Relaxed structures: amorphous Sb5Se61S34

A learned potential made each cell by melting and quenching, and DFT then relaxed it at 0 K.

A cell of the glass, with its volume free (S34Sb4Se61), relaxed in r2SCAN+rVV10:
99
Lattice="14.3497 0 0 0 14.3497 0 0 0 14.3497" pbc="T T T"
Se 13.42 9.532 0.142
Se 6.766 13.872 0.076
S 5.513 5.084 0.175
S 0.013 3.82 0.258
Se 9.43 9.042 0.377
S 8.7 11.112 0.605
Sb 8.337 1.407 0.846
Se 3.297 13.08 0.959
S 0.741 5.422 1.217
Se 7.525 7.899 1.185
Se 3.662 7.687 1.67
Se 5.087 14.285 1.746
S 12.524 10.393 1.984
Se 6.259 3.981 2.065
Se 8.474 4.681 2.333
Se 13.422 6.382 2.337
Se 1.726 8.681 2.441
Se 9.306 11.897 2.582
Se 13.763 12.044 2.737
Se 1.145 1.809 2.805
Se 3.3 2.753 2.91
Se 11.626 2.213 3.144
Se 8.203 6.873 3.172
S 2.439 10.555 3.52
Se 5.889 10.662 3.545
Se 8.186 10.392 4.021
S 11.399 4.185 4.108
Se 1.339 14.258 4.127
Se 13.353 5.191 4.35
S 2.457 5.922 4.297
S 0.651 11.01 4.319
Se 6.92 1.813 4.656
Se 11.044 8.748 4.835
Se 3.292 3.893 4.927
Se 12.147 0.797 4.957
S 5.281 12.268 4.955
Se 7.243 3.815 5.593
S 9.335 13.244 5.55
Se 3.382 7.168 5.823
S 12.052 10.462 5.793
S 10.262 0.629 6.092
Se 0.882 0.798 6.314
Se 6.546 8.499 6.34
Se 4.563 0.805 6.454
Se 9.994 7.641 6.622
S 4.714 11.302 6.664
Se 10.172 3.966 7.207
Sb 10.188 11.486 7.161
S 6.132 3.778 7.513
Se 11.447 5.978 7.504
S 2.013 7.002 7.578
Se 2.617 14.299 7.59
S 0.045 3.962 7.671
Se 6.562 10.666 7.665
Se 7.114 6.793 7.757
Se 6.04 1.594 8.105
Se 11.973 13.145 8.122
Sb 2.491 4.647 8.189
Se 13.403 8.349 8.253
S 6.685 13.217 8.589
S 8.622 13.487 8.913
S 9.046 4.001 9.078
S 1.043 11.448 9.129
Se 5.208 6.735 9.226
S 13.494 3.472 9.389
S 11.9 9.459 9.365
S 14.268 1.483 9.667
Sb 13.216 11.538 9.699
Se 14.129 6.865 10.004
Se 10.115 2.533 10.397
S 2.187 4.738 10.611
Se 4.675 11.202 10.774
S 13 0.549 10.882
Se 4.209 13.505 10.86
Se 6.204 5.698 11.049
Se 8.404 10.602 10.966
Se 9.202 12.781 10.985
Se 2.722 2.635 11.112
Se 2.171 9.236 11.313
Se 8.227 1.655 11.443
Se 9.736 6.578 11.454
S 0.201 8.288 11.608
Se 7.647 7.465 11.792
Se 4.878 2.715 11.995
S 2.278 13.48 12.017
Se 12.691 12.114 12.208
S 3.622 7.882 12.316
Se 6.417 10.797 12.254
Se 13.568 4.639 12.633
S 11.931 10.221 13.012
Se 13.508 1.013 13.079
S 7.976 2.942 13.219
S 12.456 6.366 13.369
Se 11.475 1.959 13.638
Se 10.358 5.816 13.654
S 2.458 0.141 13.765
S 4.112 3.858 13.852
Se 4.379 8.891 14.114
Se 10.259 14.318 14.206

A cell of the glass, with its volume free (S34Sb6Se61), relaxed in r2SCAN+rVV10:
101
Lattice="14.3545 0 0 0 14.3545 0 0 0 14.3545" pbc="T T T"
S 3.603 11.243 0.032
Se 13.038 6.199 0.29
Se 4.778 3.771 0.529
Se 0.155 8.009 0.479
Se 7.121 13.595 0.754
S 14.146 4.427 1.014
Se 8.579 5.477 1.144
Se 9.206 14.079 1.374
Se 2.055 1.36 1.535
Se 8.779 3.232 1.799
Se 4.169 0.478 2.156
Se 3.665 4.922 2.249
Sb 3.879 12.183 2.333
Se 11.546 11.398 2.396
Se 6.475 11.956 2.388
S 7.165 6.22 2.649
S 10.793 3.279 2.713
S 12.492 13.289 2.703
Se 4.685 9.037 2.777
S 0.405 10.442 3.119
S 0.632 1.528 3.226
Se 2.848 7.914 3.676
Se 12.687 9.832 3.777
Se 13.576 6.337 3.989
Se 11.201 6.643 3.959
Se 7.951 9.317 4.059
Sb 1.45 3.669 4.203
Sb 5.247 3.818 4.251
Se 7.356 14.346 4.33
Se 11.384 0.078 4.426
Se 8.21 7.014 4.445
Se 10.567 4.452 4.56
S 5.868 9.65 4.612
Se 1.66 9.688 4.74
S 2.007 13.537 5.008
S 8.38 1.815 5.07
S 3.361 2.677 5.363
Se 10.263 12.841 5.561
S 5.288 5.783 5.792
S 0.247 13.022 5.889
S 13.884 5.772 6.08
Se 3.556 12.36 6.072
Se 14.083 3.529 6.169
Se 6.982 2.775 6.396
Se 6.829 13.272 6.4
Sb 2.987 6.029 6.505
S 10.965 9.932 6.866
S 4.845 14.026 6.852
Se 13.725 0.339 7.036
S 11.675 11.785 7.077
Se 3.864 8.478 7.227
Se 10.829 2.235 7.514
S 8.183 8.469 7.896
Se 9.607 4.144 7.987
S 9.233 10.085 8.138
Se 1.196 10.796 8.397
Se 13.258 8.043 8.523
Se 4.445 3.271 8.564
S 11.022 5.82 8.645
S 2.921 4.802 8.709
S 6.258 6.214 9.066
Se 10.631 0.591 9.236
S 0.543 6.746 9.225
Se 2.93 9.33 9.174
Se 5.946 11.095 9.212
Se 0.038 0.277 9.38
Se 8.339 0.44 9.649
S 0.938 2.214 9.658
Se 13.738 10.035 9.67
Se 13.447 3.552 9.842
S 4.066 12.205 9.808
Se 6.212 4.206 9.912
S 9.833 6.805 9.961
Se 4.65 14.289 10.102
Se 5.482 7.519 10.716
Se 7.471 11.8 10.73
Se 14.269 5.441 10.913
Se 10.713 12.199 11.301
Se 10.446 3.374 11.507
Sb 9.576 9.826 11.539
S 8.45 0.721 11.911
Sb 3.825 5.878 11.9
Se 10.722 6.751 12.037
Se 0.578 12.175 11.959
S 11.743 8.704 12.137
S 8.626 4.197 12.232
Se 4.6 0.171 12.463
Se 7.185 2.33 12.521
S 2.489 0.861 12.665
S 1.241 8.312 12.924
Se 5.426 11.342 13.178
S 3.191 7.812 13.344
Se 13.051 1.663 13.412
S 13.52 11.293 13.357
Se 11.684 12.573 13.384
S 11.269 2.841 13.586
Se 0.44 3.343 13.593
Se 5.771 5.451 13.568
Se 1.229 13.777 13.679
Se 6.595 9.351 13.85
Se 8.81 9.982 14.077

A cell of the glass, with its volume free (S34Sb4Se61), relaxed in r2SCAN+rVV10:
99
Lattice="14.3272 0 0 0 14.3272 0 0 0 14.3272" pbc="T T T"
Se 11.305 4.959 0
Se 11.88 14.297 0.019
S 4.918 12.859 0.117
Se 12.247 8.782 0.381
S 11.997 12.225 0.734
Se 7.056 1.906 1.174
Se 8.125 11.606 1.175
Se 0.696 10.622 1.258
Se 1.423 5.477 1.416
Se 4.245 9.811 1.392
S 1.012 1.635 1.881
Se 4.866 4.458 1.928
Se 13.43 2.722 2.038
Se 4.707 13.5 2.143
Se 10.647 4.629 2.274
Se 13.566 12.192 2.298
Se 3.422 6.318 2.365
S 9.53 10.607 2.643
Se 8.797 1.242 2.658
Sb 12.794 7.8 2.78
S 10.416 6.682 2.902
Se 0.955 8.981 2.868
Se 4.548 11.066 3.179
S 12.27 1.327 3.253
S 2.224 2.479 3.324
S 7.294 8.11 3.401
Se 6.231 4.105 3.783
S 8.007 13.825 3.76
Se 8.195 10.044 4.231
S 13.393 5.864 4.356
S 12.18 9.399 4.539
Se 5.628 7.762 4.698
Se 2.569 11.071 4.782
Se 1.463 14.148 4.877
Se 5.088 0.846 5.101
S 1.287 2.075 5.078
Se 12.381 2.117 5.382
S 5.211 3.032 5.421
Se 0.679 6.953 5.366
Se 11.273 12.631 5.38
S 7.158 0.115 5.506
Se 2.41 5.358 5.549
S 10.342 1.495 5.929
Se 11.187 7.958 5.947
S 3.648 12.317 6.229
S 6.646 6.552 6.348
Se 13.299 11.86 6.395
Se 0.385 13.596 6.905
S 10.498 14.025 6.909
S 9.798 9.216 7.06
Se 10.649 4.683 7.284
Se 5.059 11.053 7.37
Se 1.476 9.197 7.49
Se 1.807 4.703 7.759
Se 12.795 5.217 8.036
Se 5.761 7.283 8.174
S 4.381 1.55 8.513
Se 9.267 5.976 8.67
S 6.91 9.18 8.685
S 3.795 4.893 8.793
Se 7.323 13.858 8.909
Sb 3.545 9.678 9.023
Se 14.324 1.947 9.074
Se 10.66 9.275 9.075
S 7.686 1.721 9.264
Se 0.819 7.809 9.339
S 3.872 14.158 9.331
S 11.18 11.474 9.373
Se 9.819 2.019 9.526
Se 13.117 0.124 9.907
Se 13.234 3.891 9.928
Se 3.876 3.18 10.085
S 2.302 11.5 10.223
Se 5.739 13.452 10.523
Se 7.333 9.206 10.826
Se 14.203 9.247 10.929
Sb 9.841 5.042 11.058
Se 7.247 5.25 11.192
Se 11.363 11.666 11.526
Se 10.398 1.203 11.732
Se 10.681 7.429 11.739
S 1.688 10.271 11.739
S 14.266 13.767 11.703
Se 5.37 10.042 11.822
Se 1.968 5.476 12.079
S 9.36 12.227 12.307
S 3.938 1.219 12.61
Se 1.242 3.359 12.699
Se 4.449 8.103 12.826
S 9.157 2.301 13.127
Se 3.185 13.532 13.223
S 13.82 0.514 13.361
Se 6.684 5.211 13.462
Se 8.54 10.529 13.485
S 7.513 1.036 13.56
S 3.097 2.641 13.753
Se 0.974 6.735 13.856
Se 6.29 7.438 14.148
Sb 10.152 7.323 14.281

A cell of the glass, with its volume free (S34Sb6Se61), relaxed in r2SCAN+rVV10:
101
Lattice="14.3824 0 0 0 14.3824 0 0 0 14.3824" pbc="T T T"
Se 12.627 1.089 0.016
Se 6.93 11.188 0.237
Sb 13.353 4.414 0.296
S 7.56 6.246 0.378
Se 12.467 11.041 0.781
Se 9.582 3.184 0.982
Sb 10.29 6.875 1.327
S 3.138 7.909 1.294
Se 8.899 11.922 1.349
Se 0.006 12.25 1.309
S 4.251 13.134 1.545
Se 3.532 4.089 1.668
Se 5.368 0.604 1.769
S 5.451 11.489 1.847
Se 12.835 7.504 2.017
Sb 6.804 7.884 2.263
Se 9.193 1.397 2.389
Se 4 6.23 2.503
S 1.696 8.711 2.466
Se 9.188 8.62 2.903
Se 13.077 13.545 2.868
Se 7.473 2.411 3.74
Se 2.727 10.224 3.758
S 0.087 0.369 3.998
S 6.625 6.014 3.997
Se 5.987 0.686 4.121
Se 13.458 3.822 4.223
S 9.708 4.803 4.197
Se 12.621 7.008 4.305
Se 1.211 4.561 4.707
Se 6.27 9.276 4.912
Se 6.705 11.589 4.88
S 11.916 8.927 5.104
Se 3.106 13.29 5.127
Se 2.324 2.526 5.229
Se 13.669 10.236 5.218
Se 10.513 13.859 5.269
Se 8.31 6.11 5.36
Se 3.901 8.974 5.353
Se 10.483 3.189 5.49
Se 0.788 13.411 5.645
Se 10.15 11.653 5.989
S 12.365 4.012 6.202
S 5.287 3.612 6.463
S 12.127 0.256 6.573
Se 4.489 5.597 6.744
Sb 1.049 8.641 6.696
Se 7.968 11.902 6.836
S 3.976 13.556 7.141
Se 7.516 1.154 7.384
Se 2.57 2.438 7.528
S 1.11 10.892 7.736
S 4.367 11.646 7.757
Se 7.048 3.371 7.908
Se 13.52 7.272 7.884
S 0.373 2.093 8.106
Se 11.849 8.876 8.23
Se 2.71 5.621 8.435
S 8.406 8.639 8.405
S 9.711 5.605 8.543
Se 11.468 0.267 8.674
Se 2.95 7.902 8.806
Se 6.295 8.74 8.798
S 2.78 11.077 8.938
Se 6.529 14.228 9.092
Se 10.849 3.938 9.406
S 12.496 12.91 9.573
Se 0.293 13.37 9.645
S 9.166 11.971 10.032
Se 0.261 2.645 10.15
S 9.314 2.557 10.093
Sb 9.418 7.304 10.318
Se 12.555 9.714 10.318
Se 8.219 13.866 10.7
Se 6.263 10.249 10.782
Se 7.196 6.223 11.25
Se 12.835 7.537 11.293
S 8.35 10.52 11.26
Se 0.634 0.462 11.352
Se 1.257 9.293 11.388
S 5.11 13.351 11.862
S 6.585 1.928 12.038
S 3.497 9.204 12.015
Se 11.498 1.226 12.33
Se 1.781 5.597 12.334
S 12.517 4.583 12.367
Se 3.138 12.56 12.386
Sb 9.335 2.632 12.705
Se 2.998 3.598 12.662
Se 10.401 5.092 12.725
S 0.382 10.532 12.8
S 5.201 0.847 12.915
Se 6.937 7.631 13.099
Se 11.552 12.046 13.256
S 12.573 8.145 13.369
S 3.63 10.599 13.441
Se 10.46 8.657 13.78
S 0.103 2.273 14.142
S 4.589 4.076 14.098
Se 9.847 13.443 14.24
S 0.84 5.986 14.283

A cell of the glass, with its volume free (S34Sb4Se61), relaxed in r2SCAN+rVV10:
99
Lattice="14.5036 0 0 0 14.5036 0 0 0 14.5036" pbc="T T T"
S 12.866 5.265 0.109
Se 12.64 1.787 0.339
S 6.536 4.651 0.252
Se 7.753 10.633 0.335
S 10.526 2.554 0.436
Se 3.453 12.082 0.365
Se 1.702 2.05 0.472
Se 0.272 5.2 1.187
Se 0.988 8.915 1.188
Se 4.841 13.557 1.543
S 3.624 5.647 1.59
S 12.414 12.97 1.645
Se 9.014 7.32 1.682
Se 8.626 14.447 1.822
S 5.598 4.81 1.993
Se 8.887 9.668 2.116
Se 0.772 10.895 2.364
Se 2.933 2.133 2.489
Se 12.9 11.019 2.502
Se 11.096 6.809 2.658
Se 6.133 12.216 3.002
Se 14.488 6.368 3.223
Se 9.124 1.425 3.51
Se 12.093 14.188 3.492
Se 2.356 0.162 3.63
S 13.605 1.298 3.614
S 7.381 2.754 3.851
Se 5.522 7.451 4.448
Se 0.91 4.524 4.464
S 0.618 0.817 4.888
Se 10.716 7.096 4.953
S 7.129 6.141 5.121
Se 13.667 8.766 5.14
Se 5.28 12.479 5.164
Se 4.21 3.717 5.322
Se 0.794 11.887 5.541
Sb 5.928 1.712 5.595
S 1.121 9.726 5.723
S 10.207 5.07 5.771
S 4.319 10.585 5.804
Se 5.953 9.169 6.128
Se 12.059 10.126 6.098
S 8.331 14.386 6.321
S 0.227 4.648 6.516
S 13.044 3.479 6.735
S 11.815 0.348 6.768
Sb 5.659 5.181 6.89
Sb 9.752 1.822 7.054
S 11.549 4.762 7.289
S 11.229 13.028 7.522
Se 6.875 2.968 7.685
Se 1.022 12.639 7.787
S 8.604 8.272 7.93
Se 2.761 1.926 8.016
S 11.75 9.415 8.221
Se 7.761 13.452 8.25
S 10.621 7.777 8.309
Se 0.641 8.067 8.33
Se 8.3 10.392 8.331
Se 3.046 8.136 8.366
Se 5.461 13.611 8.395
S 3.096 4.163 8.719
S 13.94 11.634 8.924
S 12.274 12.803 9.262
Se 10.163 1.257 9.568
Se 14.157 1.42 9.572
Se 2.012 0.935 9.922
Se 8.966 5.159 9.957
Se 14.382 4.967 10.091
Se 5.235 0.678 10.248
S 0.017 7.176 10.209
S 3.348 8.778 10.453
Se 7.484 10.729 10.522
Se 2.127 4.371 10.611
Se 6.064 7.05 10.688
S 2.288 10.498 10.736
S 6.873 5.018 10.753
Se 8.477 1.996 11.006
Se 3.663 12.227 11.063
Se 7.102 0.137 11.532
Se 13.249 0.609 11.502
S 9.475 10.949 11.581
Se 10.407 5.627 11.709
Se 9.842 7.977 11.839
S 12.676 10.074 11.961
Se 4.307 2.716 12.625
S 6.488 7.837 12.738
Se 13.406 2.625 12.819
Se 4.843 11.628 12.972
Se 13.193 6.876 13.143
Se 14.156 11.218 13.128
Se 9.085 12.034 13.429
S 3.074 1.126 13.522
Se 1.42 9.729 13.472
Se 4.541 8.255 13.682
Sb 11.486 8.77 13.699
Se 6.321 2.605 13.861
Se 3.537 6.128 14.004
S 9.222 1.152 14.426

A cell of the glass, with its volume free (S34Sb6Se61), relaxed in r2SCAN+rVV10:
101
Lattice="14.3545 0 0 0 14.3545 0 0 0 14.3545" pbc="T T T"
S 3.448 8.688 0.018
Se 11.412 9.635 0.096
Se 5.72 13.546 0.166
S 0.378 3.998 0.388
Se 12.627 4.637 0.495
S 7.14 2.853 0.66
Se 3.682 1.593 1.359
Se 9.784 1.116 1.568
S 7.749 4.516 1.574
Se 2.469 12.129 1.728
S 9.703 11.957 1.838
Se 1.438 0.962 1.944
Se 12.044 0.688 2.043
Se 0.124 9.319 1.98
S 2.042 6.308 2.203
Se 5.609 6.916 2.333
Se 0.257 11.624 2.326
Se 0.759 3.134 2.401
Sb 3.396 8.343 2.417
Se 10.901 7.217 2.477
Se 8.693 13.667 2.68
S 9.506 4.104 2.802
Se 6.616 10.713 2.782
S 4.257 2.712 3.114
S 12.996 6.708 3.175
S 8.208 9.136 3.431
Se 11.239 11.287 3.395
S 9.586 5.91 3.699
S 13.815 8.358 3.967
S 12.216 0.98 4.193
S 5.298 5.906 4.28
Se 5.283 1.217 4.476
Se 12.503 3.197 4.486
Se 5.27 10.81 4.625
S 7.111 2.344 4.909
Se 2.774 12.812 5.013
S 8.719 9.423 5.307
Se 10.052 11.33 5.343
Se 0.699 13.71 5.433
Se 2.053 4.306 5.636
S 5.581 7.264 5.76
S 6.264 12.453 5.82
S 11.065 3.723 6.043
S 3.67 8.12 6.014
Se 13.732 11.733 6.059
Se 6.811 3.801 6.532
Se 9.429 0.242 6.574
S 1.772 2.425 6.758
Se 0.898 10.208 6.795
S 0.971 5.725 6.957
Sb 4.358 13.423 7.055
S 11.315 0.142 7.687
Sb 11.53 7.068 7.689
Se 12.293 3.614 7.898
S 3.115 8.024 7.95
Se 7.852 13.917 8.232
Se 3.236 2.462 8.435
Se 7.615 2.572 8.42
S 2.354 6.122 8.399
S 10.696 9.187 8.378
Se 8.593 11.636 8.407
Se 7.812 6.777 8.613
Se 4.179 11.254 8.637
Se 9.733 5.485 8.816
Se 14.289 0.416 8.99
S 1.695 13.524 9.044
Se 11.209 1.835 9.098
Sb 1.069 11.11 9.299
Se 13.654 7.576 9.364
S 13.12 11.57 9.798
Se 5.996 2.622 10.116
Se 5.617 12.245 10.2
Se 2.222 3.309 10.368
Sb 12.114 9.456 10.54
Se 9.198 11.566 10.661
Se 13.472 4.108 10.945
Se 7.557 7.557 10.873
Se 10.72 13.419 10.994
Se 5.286 7.938 11.138
S 13.935 0.913 11.164
Se 1.965 9.622 11.218
Se 4.093 5.868 11.329
Se 3.986 13.778 11.261
Se 13.944 6.35 11.449
Se 7.109 4.067 11.615
Se 11.211 3.976 11.761
Se 1.561 1.155 12.023
Se 0.046 9.241 12.456
S 5.295 0.416 12.679
Se 6.596 10.44 12.99
Se 8.263 2.641 13.059
Se 0.729 13.198 13.098
Se 9.785 8.479 13.192
Se 10.836 13.131 13.285
S 12.272 11.377 13.366
Se 4.224 5.082 13.54
S 11.655 3.034 13.714
S 7.401 12.388 13.731
S 2.327 11.981 13.838
Sb 2.144 6.562 14.114
Se 7.726 8.856 14.296
